Relaxed surfaces of Al5S3As3 (P21)

Miller indices refer to the conventional cell with roughly a = 11.7 Å, b = 6.4 Å, c = 7.8 Å, beta = 120.0°. A slab's termination, or an adsorbate's site, needn't be the most stable one. Unless it was free, the lattice is the bulk crystal's, which may come from another functional.

A (10-1) slab (20 Al, 12 As and 12 S atoms), relaxed in r2SCAN+rVV10:
44
Lattice="6.37 0 0 0 10.2041 0 0 0 28.2862" pbc="T T F"
S 2.464 7.144 6.839
Al 0.438 7.54 7.43
S 5.85 9.48 7.395
As 2.485 3.404 7.806
Al 3.033 5.709 8.453
As 5.521 5.812 8.532
Al 0.304 3.7 8.6
Al 0.1 10.063 9.432
S 2.424 10.13 9.515
Al 3.059 2.132 9.782
As 5.527 2.052 9.947
As 2.373 6.587 10.701
Al 6.291 6.609 10.75
S 5.594 8.759 11.125
Al 3.249 8.822 11.22
As 2.378 2.822 12.033
Al 6.312 2.833 12.142
Al 3.101 5.096 12.503
As 5.544 5.131 12.533
S 2.592 9.332 13.243
Al 3.252 1.18 13.62
S 5.572 1.337 13.708
S 2.387 5.78 14.578
Al 0.067 5.937 14.667
S 5.777 7.989 15.043
As 2.359 1.986 15.753
Al 6.286 2.021 15.784
Al 3.127 4.284 16.144
As 5.563 4.295 16.253
Al 0.064 8.499 17.066
S 2.409 8.562 17.162
Al 3.106 0.508 17.536
As 5.558 0.53 17.585
As 2.342 5.065 18.34
Al 6.244 4.985 18.505
S 5.609 7.192 18.772
Al 3.285 7.258 18.854
Al 3.489 3.417 19.687
As 2.336 1.305 19.754
Al 6.218 1.408 19.833
As 5.67 3.713 20.48
S 2.665 7.841 20.892
Al 3.623 9.781 20.857
S 5.649 10.178 21.447

A (001) slab (20 Al, 12 As and 12 S atoms), relaxed in r2SCAN+rVV10:
44
Lattice="6.37 0 0 0 11.5555 0 0 0 25.1872" pbc="T T F"
As 5.674 7.82 6.629
As 5.677 3.828 6.778
S 5.895 0.077 6.941
Al 3.449 3.817 7.47
Al 3.505 7.839 7.498
Al 6.189 5.869 8.024
Al 0.026 9.743 7.951
Al 0.025 1.892 8.074
As 2.312 5.834 8.081
S 2.426 1.949 8.176
S 2.405 9.695 8.151
S 5.598 2.002 10.258
Al 3.273 2.118 10.331
S 5.565 5.8 10.278
Al 3.129 9.677 10.343
As 5.565 9.672 10.265
Al 3.256 5.649 10.394
Al 6.283 0.142 11.389
As 2.358 0.154 11.448
Al 6.292 7.656 11.404
S 2.582 3.862 11.457
As 2.361 7.645 11.479
As 5.546 0.171 13.708
S 5.767 3.953 13.73
As 5.543 7.661 13.74
Al 3.107 0.159 13.783
Al 3.098 7.673 13.799
Al 0.071 2.166 14.793
Al 6.314 9.694 14.844
S 2.38 2.016 14.909
Al 0.088 5.697 14.857
S 2.413 5.813 14.93
As 2.38 9.698 14.922
S 5.611 5.867 17.011
S 5.59 9.676 17.036
As 5.497 1.982 17.107
Al 3.21 5.923 17.113
Al 3.004 1.946 17.164
Al 3.211 9.628 17.237
Al 0.264 3.998 17.718
Al 0.32 11.532 17.689
S 2.71 7.739 18.246
As 2.492 3.987 18.409
As 2.489 11.551 18.558

A (101) slab (30 Al, 18 As and 18 S atoms), relaxed in r2SCAN+rVV10:
66
Lattice="6.37 0 0 0 16.8743 0 0 0 27.3547" pbc="T T F"
As 5.632 16.754 6.699
As 2.444 2.486 7.018
Al 3.442 0.351 7.494
Al 0.218 1.863 7.588
S 5.818 6.786 7.755
S 2.444 9.064 7.955
Al 0.41 8.576 8.489
S 5.658 13.355 8.499
Al 6.235 15.494 8.722
As 2.354 15.502 8.849
Al 3.08 3.262 9.238
Al 3.626 13.451 9.193
As 5.541 3.262 9.274
Al 0.088 5.507 9.444
S 2.4 5.445 9.579
Al 3.227 9.946 9.84
S 5.606 9.859 9.954
S 2.51 11.987 10.298
As 5.539 16.512 10.91
Al 3.083 16.509 10.968
As 2.363 1.942 11.169
Al 6.292 1.951 11.214
Al 3.119 6.298 11.592
As 5.559 6.309 11.579
As 2.37 8.628 11.754
Al 6.287 8.626 11.789
S 5.752 13.085 12.347
Al 0.04 15.136 12.726
S 2.38 15.253 12.745
S 5.568 2.784 13.228
Al 3.25 2.672 13.316
As 2.36 4.939 13.487
Al 6.291 4.953 13.469
Al 3.106 9.598 13.886
As 5.545 9.613 13.868
Al 0.065 11.88 14.039
S 2.383 11.768 14.126
S 5.565 16.173 14.609
Al 3.225 16.29 14.628
S 2.567 1.467 15.008
Al 3.102 5.926 15.566
As 5.555 5.924 15.601
As 2.374 8.242 15.776
Al 6.304 8.254 15.763
Al 3.107 12.601 16.14
As 5.548 12.61 16.185
As 2.354 14.914 16.444
Al 6.268 14.917 16.387
S 5.695 2.565 17.057
S 2.421 4.693 17.401
Al 0.042 4.606 17.514
S 5.585 9.107 17.776
Al 3.273 9.045 17.911
As 2.356 11.29 18.08
Al 6.265 11.29 18.117
Al 0.441 1.1 18.162
As 5.539 15.924 18.506
Al 3.05 15.932 18.633
S 2.473 1.197 18.856
Al 3.595 5.976 18.866
S 5.629 5.488 19.4
S 2.633 7.766 19.6
Al 3.403 12.689 19.767
Al 0.257 14.2 19.861
As 5.629 12.066 20.336
As 2.447 14.672 20.655
